Relaxed surfaces of Hf4B8Ta2BiTl (Imm2)

Miller indices refer to the conventional cell with roughly a = 3.1 Å, b = 3.4 Å, c = 40.9 Å. A slab's termination, or an adsorbate's site, needn't be the most stable one. Unless it was free, the lattice is the bulk crystal's, which may come from another functional.

A (010) slab (56 B, 7 Bi, 28 Hf, 14 Ta and 7 Tl atoms), relaxed in r2SCAN:
112
Lattice="3.1438 0 0 0 40.6643 0 0 0 25.112" pbc="T T F"
Bi 0 27.143 6.415
Tl 0 22.516 7.246
B 0 29.273 7.376
Hf 1.572 10.561 7.511
B 1.572 18.416 7.509
B 1.572 30.068 7.458
Hf 1.572 37.857 7.497
Hf 0 40.507 7.499
Hf 0 7.856 7.566
B 1.572 16.62 7.555
B 0 19.253 7.589
B 1.572 31.85 7.57
Ta 0 13.226 7.665
B 0 15.719 7.698
B 0 32.734 7.706
Ta 0 35.177 7.664
Bi 1.572 5.454 8.819
Tl 1.572 2.116 8.949
Hf 1.572 20.283 9.004
Hf 1.572 28.127 9.021
B 1.572 8.757 9.174
B 0 9.622 9.176
B 0 11.476 9.168
B 1.572 12.419 9.224
Ta 1.572 14.966 9.236
Hf 0 17.58 9.238
Hf 0 30.815 9.199
B 1.572 35.986 9.218
B 0 36.937 9.158
B 0 38.788 9.163
B 1.572 39.675 9.164
Ta 1.572 33.453 9.267
Bi 0 25.89 10.596
Hf 0 7.734 10.833
Tl 0 22.596 10.776
B 0 28.959 10.815
Hf 1.572 10.507 10.877
Ta 0 13.156 10.904
B 0 15.747 10.917
B 1.572 16.69 10.898
B 1.572 18.603 10.865
B 0 19.454 10.85
B 1.572 29.794 10.852
B 1.572 31.714 10.891
B 0 32.657 10.923
Ta 0 35.261 10.906
Hf 1.572 37.898 10.87
Hf 0 40.632 10.85
Tl 1.572 2.211 12.556
Bi 1.572 5.451 12.556
B 1.572 8.701 12.556
B 0 9.546 12.556
B 0 11.436 12.556
B 1.572 12.391 12.556
Ta 1.572 14.979 12.556
Hf 0 17.658 12.556
Hf 1.572 20.403 12.556
Hf 1.572 27.972 12.556
Hf 0 30.73 12.556
Ta 1.572 33.423 12.556
B 1.572 36.013 12.556
B 0 36.977 12.556
B 0 38.84 12.556
B 1.572 39.702 12.556
Hf 1.572 10.507 14.235
Ta 0 13.156 14.208
B 0 15.747 14.195
B 1.572 16.69 14.214
B 1.572 18.603 14.247
B 1.572 31.714 14.221
B 0 32.657 14.189
Ta 0 35.261 14.206
Hf 1.572 37.898 14.242
Hf 0 7.734 14.279
B 0 19.454 14.262
Tl 0 22.596 14.336
B 0 28.959 14.297
B 1.572 29.794 14.26
Hf 0 40.632 14.262
Bi 0 25.89 14.516
Ta 1.572 33.453 15.845
B 1.572 8.757 15.938
B 0 9.622 15.936
B 0 11.476 15.944
B 1.572 12.419 15.888
Ta 1.572 14.966 15.876
Hf 0 17.58 15.874
Hf 0 30.815 15.913
B 1.572 35.986 15.894
B 0 38.788 15.949
B 1.572 39.675 15.948
B 0 36.937 15.954
Hf 1.572 20.283 16.108
Hf 1.572 28.127 16.091
Tl 1.572 2.116 16.163
Bi 1.572 5.454 16.293
Ta 0 13.226 17.447
B 0 15.719 17.414
B 0 32.734 17.406
Ta 0 35.177 17.448
Hf 0 7.856 17.546
B 0 19.253 17.523
B 1.572 31.85 17.542
Hf 1.572 10.561 17.601
B 1.572 16.62 17.557
B 1.572 18.416 17.603
Hf 1.572 37.857 17.615
Hf 0 40.507 17.613
B 0 29.273 17.736
B 1.572 30.068 17.654
Tl 0 22.516 17.866
Bi 0 27.143 18.697

A (017) slab (32 B, 4 Bi, 16 Hf, 8 Ta and 4 Tl atoms), relaxed in r2SCAN with the first 39 atoms held:
64
Lattice="3.1438 0 0 1.5719 23.5069 0 0 0 30.5689" pbc="T T F"
B 3.144 4.45 11.792
Tl 1.572 11.204 11.77
Hf 1.572 20.944 11.964
B 1.572 3.624 12.271
B 1.572 23.43 12.47
Hf 1.572 6.112 12.776
B 3.144 22.608 12.947
Bi 1.572 15.668 13.076
B 1.572 8.513 13.331
Hf 3.144 18.56 13.347
Ta 1.572 1.417 13.552
B 3.144 7.763 13.767
B 3.144 20.982 13.89
Ta 3.144 3.827 14.101
Hf 3.144 10.168 14.319
B 1.572 20.237 14.323
B 3.144 6.142 14.707
Tl 1.572 12.896 14.685
Hf 1.572 22.635 14.879
B 1.572 5.316 15.186
B 3.144 1.615 15.385
Hf 1.572 7.803 15.691
B 1.572 0.792 15.862
Bi 1.572 17.36 15.992
B 1.572 10.205 16.246
Hf 3.144 20.251 16.263
Ta 1.572 3.108 16.467
B 3.144 9.454 16.682
B 3.144 22.674 16.805
Ta 3.144 5.519 17.017
Hf 3.144 11.859 17.235
B 1.572 21.928 17.238
B 3.144 7.833 17.622
Tl 1.572 14.587 17.601
Hf 3.144 0.82 17.795
B 1.572 7.007 18.102
B 3.144 3.306 18.301
Hf 1.572 9.495 18.607
B 1.572 2.484 18.778
B 1.572 4.901 7.642
B 3.144 4.141 8
Hf 3.144 6.486 8.281
Tl 1.572 9.14 8.781
B 3.144 2.638 8.938
B 1.572 1.939 9.525
Hf 1.572 4.331 9.913
B 1.572 6.779 10.348
Ta 3.144 23.312 10.73
B 3.144 6.043 10.796
Ta 3.144 2.108 11.228
Hf 3.144 8.431 11.391
Bi 1.572 19.139 18.981
Hf 3.144 21.949 19.206
Ta 1.572 4.816 19.341
B 1.572 0.865 19.757
Ta 3.144 7.117 19.839
B 3.144 0.166 20.191
Hf 3.144 2.571 20.652
B 3.144 4.963 21.04
B 1.572 4.256 21.62
Bi 1.572 21.109 22.012
Hf 1.572 0.363 22.233
B 1.572 2.724 22.555
B 3.144 1.958 22.901
